Relaxed structures: amorphous Al80Mg14Zr6 oxide

A learned potential made each cell by melting and quenching, and DFT then relaxed it at 0 K.

A cell of the glass, with its volume free (Al32Mg6O58Zr2), relaxed in r2SCAN+rVV10:
98
Lattice="10.1913 0 0 0 10.1913 0 0 0 10.1913" pbc="T T T"
O 7.669 0.474 0.161
O 1.247 7.147 0.179
O 5.769 3.666 0.444
O 8.429 7.324 0.766
O 10.121 9.405 0.866
Al 5.964 0.567 1.004
O 8.452 4.573 0.994
Al 10.102 7.698 1.184
Al 10.066 3.949 1.259
O 6.379 9.011 1.442
Mg 9.075 0.737 1.539
O 3.821 7.79 1.462
O 4.238 1.191 1.558
O 6.085 5.994 1.694
O 3.651 4.519 1.845
O 9.928 2.364 2.021
Al 5.393 4.401 2
Al 7.844 6.232 2.118
Al 5.527 7.608 2.216
O 6.758 0.924 2.646
O 0.847 4.742 2.553
O 9.993 7.163 2.865
Al 3.257 1.094 3
Al 3.19 8.379 3.008
O 8.952 9.686 3.026
O 2.27 9.845 2.977
Al 2.494 4.226 3.092
O 2.222 2.48 3.19
Al 7.271 9.368 3.194
O 7.105 7.569 3.293
O 5.892 3.529 3.404
O 8.319 5.231 3.518
Al 0.499 2.256 3.609
O 4.78 8.479 3.69
Al 9.984 5.569 3.799
Al 6.056 1.898 3.917
O 2.087 7.489 3.971
Zr 0.395 9.049 3.991
O 4.478 1.136 4.277
O 0.413 0.814 4.517
Mg 6.792 4.782 4.618
O 5.317 6.023 4.585
O 10.18 3.427 4.796
O 2.557 4.66 4.817
O 7.047 9.463 4.967
Al 2.124 6.335 5.235
Zr 5.875 7.669 5.344
O 6.986 1.968 5.415
O 0.431 5.818 5.446
O 10.015 8.691 5.812
Al 4.106 0.55 5.894
Mg 8.733 2.885 6.043
O 2.53 10.014 6.038
Al 7.532 0.425 6.14
Al 1.052 4.1 6.12
O 7.549 4.418 6.35
Mg 0.732 0.543 6.444
O 2.878 7.046 6.614
O 4.86 9.259 6.551
O 9.025 1.078 6.855
O 4.435 1.927 6.898
O 8.026 7.133 6.949
O 1.606 2.398 7.025
O 5.356 6.649 7.205
Al 2.784 8.715 7.217
Mg 6.146 3.08 7.306
O 9.861 3.898 7.411
Al 8.731 5.362 7.407
O 2.174 4.72 7.511
Al 9.668 8.056 7.458
Al 3.25 2.992 7.641
O 6.836 0.247 7.722
Al 3.82 5.832 7.652
O 4.573 4.209 8.012
O 1.131 8.998 7.963
O 10.137 6.419 8.105
Al 6.762 6.81 8.179
Al 5.41 9.456 8.331
Al 8.29 0.986 8.64
Al 0.67 2.881 8.583
O 7.601 2.682 8.749
O 3.796 8.551 8.665
O 7.506 5.384 8.81
O 9.003 9.165 8.781
Al 1.306 5.767 9.083
O 6.452 8.211 9.135
O 10.151 1.365 9.216
O 3.152 6.097 9.338
O 2.89 2.493 9.367
Al 0.605 9.839 9.483
O 5.063 0.472 9.607
Al 7.339 4.006 9.899
O 0.753 4.181 9.886
Mg 3.906 4.208 10.026
Al 3.458 0.976 10.134
Al 2.935 7.913 10.105
Al 7.771 8.803 10.168
O 2.293 9.872 10.168

A cell of the glass, with its volume free (Al32Mg5O59Zr3), relaxed in r2SCAN+rVV10:
99
Lattice="10.3457 0 0 0 10.3457 0 0 0 10.3457" pbc="T T T"
O 0.378 8.056 0.047
Al 4.032 1.404 0.068
O 2.85 8.062 0.113
O 9.668 2.473 0.19
O 5.989 8.117 0.174
O 2.237 0.561 0.316
Al 0.39 3.978 0.312
Al 1.623 9.244 0.602
Mg 6.581 10.022 0.576
Zr 6.223 6.168 0.736
O 5.613 1.509 1.021
Al 6.935 2.751 1.028
Al 3.605 4.632 1.011
O 3.537 2.873 1.085
O 1.962 5.388 1.194
O 8.183 6.814 1.207
O 7.168 4.431 1.442
Al 9.775 2.059 1.908
O 0.36 3.604 2.095
O 8.066 2.098 2.23
O 4.755 5.227 2.197
O 1.61 8.938 2.329
O 7.03 9.705 2.437
O 4.47 8.3 2.497
O 9.956 0.413 2.568
Mg 4.491 1.995 2.695
Mg 8.451 5.484 2.671
Al 1.289 5.086 2.943
Al 2.92 8.022 3.166
Al 5.583 9.305 3.369
O 5.946 2.996 3.465
Al 8.447 9.967 3.466
Al 1.059 10.124 3.525
Al 5.66 4.72 3.626
O 10.132 5.727 3.64
O 2.478 6.397 3.666
O 4.719 0.432 3.783
O 2.079 1.182 3.803
O 6.897 5.943 3.799
Al 7.507 2.36 3.898
O 2.096 4.105 4.196
O 8.406 8.339 4.235
O 7.772 0.797 4.629
O 2.566 9.126 4.587
O 8.458 3.506 4.739
Al 1.839 2.551 4.903
O 5.859 8.492 4.926
O 10.314 9.833 4.875
Al 3.499 0.352 5.02
Al 7.111 7.202 4.994
O 4.703 4.574 5.089
Al 3.117 5.418 5.11
Al 10.096 5.899 5.383
Al 9.517 8.379 5.609
O 3.307 2.026 5.741
O 0.665 7.374 5.782
O 0.416 2.245 5.862
O 8.62 6.722 6.034
O 3.435 6.975 6.117
Al 2.183 8.262 6.138
Al 9.135 3.361 6.344
Mg 7.173 0.777 6.45
Al 4.432 3.239 6.469
O 0.032 4.648 6.513
O 4.102 9.86 6.515
O 2.94 4.48 6.735
O 6.276 6.839 6.702
Al 5.249 8.403 6.654
Zr 0.106 0.472 6.786
O 5.601 1.833 6.926
O 8.902 9.439 6.933
O 1.575 9.572 7.13
O 7.959 4.406 7.33
O 8.67 1.851 7.357
O 6.378 9.621 7.543
Al 7.681 6.186 7.624
Al 4.707 0.567 7.845
O 5.148 4.111 7.862
Mg 1.349 4.585 7.867
Zr 4.075 5.879 7.991
O 4.475 7.863 8.228
Al 7.883 9.135 8.363
Al 6.756 3.899 8.5
O 2.156 6.161 8.62
O 3.444 1.702 8.674
O 8.432 7.491 8.703
O 0.252 0.962 8.757
Al 8.832 1.594 9.19
O 6.843 5.558 9.207
Al 1.752 1.661 9.301
O 1.468 3.392 9.403
O 7.284 2.641 9.602
O 4.76 10.244 9.613
O 8.094 10.345 9.619
Al 4.433 8.502 9.831
O 10.256 5.569 10.039
O 4.359 5.564 10.065
Al 1.606 6.67 10.186
Al 9.256 7.037 10.225

A cell of the glass, with its volume free (Al32Mg6O58Zr2), relaxed in r2SCAN+rVV10:
98
Lattice="10.3261 0 0 0 10.3261 0 0 0 10.3261" pbc="T T T"
O 4.844 5.612 0.136
O 2.149 4.7 0.3
O 2.857 1.861 0.402
O 7.311 6.526 0.703
O 0.097 2.669 0.802
O 7.819 3.678 0.944
Al 8.934 7.204 0.853
Al 1.699 8.882 0.929
O 0.443 10.148 0.917
O 8.431 1.086 0.976
Al 4.512 1.983 1.062
Al 0.811 5.601 1.145
Al 3.673 4.79 1.179
O 4.83 8.368 1.184
Al 5.631 6.745 1.345
Al 9.081 9.81 1.265
O 1.536 7.256 1.539
Zr 1.545 1.435 1.948
O 4.565 3.483 1.9
Al 8.929 2.576 2.022
Al 7.712 5.119 1.986
O 9.398 5.776 2.004
O 2.543 9.906 2.097
O 4.728 0.85 2.318
O 9.117 8.406 2.291
O 3.807 5.962 2.488
Al 4.236 9.46 2.589
O 1.363 5.072 2.843
O 6.275 5.823 2.77
O 10.005 1.657 3.134
Al 2.223 6.741 3.133
O 2.439 2.591 3.328
O 8.233 3.783 3.322
O 5.622 9.168 3.646
Mg 4.523 2.312 3.711
O 3.344 8.06 3.681
Al 4.866 5.573 3.908
Mg 9.889 5.714 4.01
O 0.771 7.28 4.146
Al 9.506 8.481 4.087
Al 1.865 4.025 4.2
O 8.389 10.033 4.275
O 6.472 1.661 4.527
O 5.441 4.014 4.524
Al 6.692 10.232 4.526
Al 7.096 3.307 4.567
Al 9.858 0.88 4.757
O 8.46 7.151 4.753
O 0.333 9.648 4.835
O 3.068 5.269 4.915
Mg 1.947 8.736 4.882
O 5.325 6.833 5.074
Al 4.525 8.529 5.056
O 3.527 10.099 5.06
O 0.449 4.362 5.222
O 1.089 1.698 5.485
O 3.768 2.444 5.614
Al 6.94 7.375 5.595
Al 2.708 1.077 5.827
O 6.192 9.051 5.953
O 7.302 3.952 6.201
O 9.166 1.486 6.354
O 3.094 7.899 6.413
Al 3.068 6.137 6.506
Zr 5.058 3.479 6.665
Al 0.497 4.38 6.94
Al 0.553 1.431 7.228
O 7.101 6.751 7.237
O 2.112 0.494 7.391
O 6.121 1.779 7.389
Al 7.752 5.145 7.396
O 4.393 5.338 7.392
Al 7.842 1.34 7.492
O 1.594 5.738 7.484
O 9.462 5.304 7.623
Mg 6.258 8.906 7.909
Mg 2.111 8.975 7.875
O 7.864 9.956 7.932
O 0.83 3.027 7.982
O 0.194 8.229 7.951
O 3.896 2.801 8.255
Al 0.219 6.535 8.376
Al 9.343 9.349 8.625
O 10.169 0.603 8.737
Al 4.918 1.437 8.659
O 6.619 4.579 8.688
Al 5.37 5.901 8.787
O 8.27 2.412 8.882
O 5.197 7.606 8.862
O 4.859 10.08 8.907
Mg 2.263 3.168 9.342
O 2.572 8.7 9.743
Al 7.011 3.244 9.809
Al 9.522 1.721 9.937
Al 4.312 8.717 9.852
O 5.702 2.113 10.101
O 10.192 6.361 10.075
O 8.785 8.735 10.175

A cell of the glass, with its volume free (Al32Mg5O59Zr3), relaxed in r2SCAN+rVV10:
99
Lattice="10.1647 0 0 0 10.1647 0 0 0 10.1647" pbc="T T T"
O 4.79 7.634 0.134
O 5.353 4.851 0.189
Al 6.449 8.445 0.227
Al 8.348 0.692 0.312
O 8.043 4.68 0.498
O 2.326 8.273 0.513
O 4.475 2.193 0.665
O 2.642 5.671 0.792
O 8.312 9.113 0.764
O 9.799 1.413 0.888
Al 1.272 6.882 0.902
Al 5.475 0.718 1.306
O 7.147 1.471 1.353
Al 5.015 3.689 1.481
O 7.023 7.093 1.527
Al 3.96 8.488 1.531
O 1.859 2.708 1.6
O 0.309 4.978 1.612
O 3.665 0.052 1.891
Al 7.433 5.457 1.912
O 5.884 9.208 1.907
Al 2.063 4.432 1.999
O 0.455 7.471 2.32
O 6.448 4.073 2.457
Mg 0.065 2.207 2.605
O 3.748 3.982 2.673
Al 7.307 8.435 2.698
Al 6.963 2.408 2.835
Zr 3.166 1.715 2.896
O 3.747 7.442 2.945
O 5.32 1.728 3.023
Mg 0.357 9.229 3.005
Al 0.066 6.04 3.248
O 8.397 5.904 3.339
O 1.369 0.677 3.387
O 1.811 5.288 3.576
O 8.616 9.325 3.564
O 8.463 2.491 3.659
Mg 3.848 5.565 4.069
O 1.044 2.929 4.236
O 6.562 7.832 4.239
Al 3.097 8.16 4.363
O 1.424 8.523 4.526
Al 7.256 6.157 4.742
O 5.568 5.51 5.038
Al 1.174 1.298 5.097
Al 1.236 4.456 5.135
O 0.17 6.094 5.093
O 4.122 9.352 5.215
Al 8.519 9.855 5.235
O 3.016 1.618 5.379
Al 8.74 2.841 5.384
O 9.56 1.12 5.489
O 7.787 4.426 5.472
Al 5.796 8.8 5.492
O 3.093 6.911 5.631
O 6.892 10.103 5.916
O 2.646 4.263 6.211
O 5.393 2.885 6.338
O 10.136 3.73 6.295
Al 6.193 4.379 6.25
O 7.9 6.83 6.278
Zr 0.918 7.765 6.316
O 1.439 0.122 6.532
Al 3.221 0.061 6.547
O 9.399 8.945 6.482
Al 3.676 2.803 6.596
Mg 9.228 5.463 6.671
O 8.07 2.395 7.008
O 5.439 7.85 6.991
Al 3.807 7.199 7.205
O 0.99 6.121 7.471
Al 9.944 0.19 7.593
O 4.354 0.953 7.607
Al 6.821 6.946 7.598
O 2.852 8.63 7.689
Zr 6.589 1.214 7.812
O 6.233 5.289 7.832
Al 9.567 3.134 7.884
Al 2.13 4.714 7.997
O 0.271 1.717 8.256
O 3.2 3.153 8.334
O 8.658 4.581 8.427
O 3.481 5.935 8.374
O 8.309 0.317 8.659
O 0.347 9.058 8.803
O 6.401 2.702 9.039
O 7.475 7.681 9.018
Al 3.867 1.736 9.198
O 0.815 4.04 9.155
Al 2.075 9.232 9.235
Al 6.903 4.37 9.258
O 2.508 0.701 9.547
Al 9.1 8.217 9.585
O 5.856 10.153 9.741
O 10.032 6.755 9.946
Mg 1.12 2.074 9.977
Al 9.682 4.995 10.013
Al 4.113 6.038 10.012

A cell of the glass, with its volume free (Al32Mg6O58Zr2), relaxed in r2SCAN+rVV10:
98
Lattice="10.2821 0 0 0 10.2821 0 0 0 10.2821" pbc="T T T"
Al 5.364 1.751 0.026
O 9.97 10.104 0.092
O 2.637 3.294 0.281
O 6.381 3.076 0.614
Al 5.79 4.72 0.645
O 3.996 8.197 0.595
Al 2.381 8.831 0.575
Al 5.603 8.979 0.641
Al 2.615 1.567 0.817
O 6.992 7.844 0.891
O 9.336 4.117 0.966
O 4.286 1.483 1.395
Al 7.998 6.614 1.568
Al 2.914 4.124 1.772
O 4.443 4.987 1.775
O 1.296 1.541 1.938
O 6.933 5.213 1.875
Mg 10.15 0.078 2.022
O 8.086 1.23 1.991
O 1.56 9.054 2.07
Zr 7.826 3.118 2.164
O 5.772 9.492 2.343
Al 10.145 4.811 2.477
O 1.584 4.959 2.521
Al 7.308 10.177 2.848
O 9.028 6.154 2.928
O 8.669 9.111 3.118
O 3.069 3.035 3.184
O 9.473 3.442 3.414
Al 5.278 5.068 3.39
Mg 4.587 1.684 3.46
Al 1.616 1.525 3.71
O 6.097 3.442 3.663
Al 2.192 8.966 3.684
Mg 5.318 8.307 3.768
O 3.441 7.767 3.939
O 0.158 0.559 4.023
O 2.978 0.317 4.074
O 6.212 6.452 4.082
O 6.598 0.577 4.304
Al 2.189 4.269 4.286
Al 7.958 6.118 4.469
O 3.806 5.116 4.562
Al 9.683 9.346 4.579
O 0.919 8.462 4.783
O 0.672 5.113 4.92
O 1.492 2.754 5.044
Al 9.727 3.834 5.139
O 8.008 4.532 5.281
O 8.868 7.229 5.406
Al 6.33 3.203 5.469
O 4.819 2.08 5.65
Zr 3.77 6.827 5.749
O 5.079 8.703 5.654
Mg 0.523 6.861 5.761
Mg 3.929 0.202 5.854
Al 7.235 0.414 5.904
O 8.633 9.611 6.046
O 7.491 2.128 6.269
O 9.945 3 6.678
O 5.625 4.134 6.837
O 2.166 6.653 6.822
Al 1.426 2.534 6.893
O 2.696 1.259 7.012
Al 8.632 7.983 6.992
Al 4.248 2.817 7.226
O 4.999 6.731 7.344
O 2.698 3.741 7.397
Al 5.29 8.649 7.44
O 6.391 10.141 7.361
Al 8.444 2.81 7.571
O 3.595 9.161 7.637
O 7.491 6.803 7.686
O 10.213 7.515 7.715
Al 6.385 5.409 7.793
O 0.655 10.133 8.056
Al 2.424 0.011 8.216
O 7.989 4.252 8.457
Al 1.428 6.578 8.496
O 8.534 1.423 8.676
O 8.377 8.863 8.749
Al 7.364 0.062 8.84
O 4.759 2.213 8.772
O 0.973 2.43 8.795
O 0.495 5.055 8.874
Al 2.029 4.064 9.063
O 5.808 8.337 9.122
Al 10.213 8.815 9.072
Al 10.23 1.076 9.174
O 2.809 5.694 9.311
Mg 4.293 6.893 9.35
Al 7.338 7.411 9.412
O 5.928 5.694 9.524
Al 9.213 4.883 9.604
O 1.377 7.953 9.689
O 2.553 0.177 9.994
O 6.308 0.269 10.215
O 8.706 6.457 10.203

A cell of the glass, with its volume free (Al32Mg6O58Zr2), relaxed in r2SCAN+rVV10:
98
Lattice="10.3409 0 0 0 10.3409 0 0 0 10.3409" pbc="T T T"
Al 7.134 3.558 0.309
O 2.668 3.846 0.391
O 4.895 5.969 0.505
O 9.703 7.66 0.516
O 6.834 7.847 0.668
O 8.127 2.228 0.766
Al 6.691 6.034 0.803
O 8.838 10.28 1.049
Al 9.712 1.483 1.106
Al 7.113 0.735 1.232
Mg 3.897 2.378 1.332
Mg 4.097 7.514 1.372
O 0.067 4.867 1.455
O 6.502 4.344 1.723
O 5.692 1.797 2.038
O 2.46 8.353 2.083
Zr 8.652 8.517 2.063
Mg 1.86 4.317 2.21
O 2.54 1.324 2.317
O 7.874 6.372 2.282
O 10.151 1.998 2.719
Al 9.544 5.709 2.714
O 6.841 10.011 2.673
Al 2.641 9.971 2.757
O 3.882 3.812 2.851
Al 5.664 3.769 3.145
O 5.037 7.202 3.056
O 10.13 7.383 3.102
Al 1.544 7.481 3.34
Al 5.506 0.754 3.489
O 1.748 5.771 3.495
O 4.235 9.845 3.532
Al 6.61 6.639 3.569
O 9.156 9.811 3.689
Al 1.374 1.55 3.768
O 1.274 10.073 3.845
O 1.506 3.361 3.968
O 9.29 4.633 4.082
Al 9.523 2.835 4.175
O 6.417 5.048 4.244
O 7.421 7.957 4.332
Al 4.348 8.22 4.3
Al 7.582 9.734 4.448
O 5.214 2.588 4.505
Al 3.43 3.142 4.478
O 2.659 7.934 4.729
O 7.917 2.724 4.858
O 6.346 0.51 5.007
Al 1.357 4.888 5.017
O 2.812 1.547 5.053
Al 10.238 10.005 5.082
O 0.088 1.587 5.261
Al 7.694 4.524 5.4
O 2.984 4.383 5.717
O 5.257 7.968 5.748
Al 6.484 2.159 5.86
O 0.931 6.358 6.006
O 8.431 9.678 6.082
O 0.048 4.079 6.332
Al 1.81 7.854 6.282
O 8.253 5.979 6.361
Mg 7.293 7.772 6.374
O 0.704 9.154 6.371
O 6.623 3.801 6.648
Al 3.119 1.011 6.678
Al 9.9 5.755 6.945
Al 0.47 2.45 6.961
O 4.134 2.388 7.247
Al 4.661 8.5 7.273
O 6.79 1.224 7.435
Al 3.269 3.933 7.373
O 4.218 10.19 7.371
Al 8.306 0.367 7.51
O 1.627 1.09 7.595
O 3.031 7.804 7.589
O 9.558 1.572 7.828
O 6.198 8.247 8.131
O 1.728 3.475 8.18
Mg 6.153 4.571 8.322
O 4.184 4.973 8.399
O 10.095 6.612 8.472
Al 0.388 0.335 8.686
O 9.121 9.649 8.681
Zr 5.179 1.302 8.79
Al 9.92 8.216 9.231
Al 2.628 8.119 9.315
O 1.171 9.106 9.261
O 5.876 2.98 9.582
Al 2.033 2.5 9.655
O 7.431 5.097 9.803
Al 5.954 8.716 9.81
O 3.481 1.523 9.882
Al 3.548 5.266 10.005
O 4.178 8.612 10.011
O 6.271 0.102 10.108
O 0.603 1.522 10.148
O 2.299 6.54 10.083
Mg 0.358 5.981 10.294
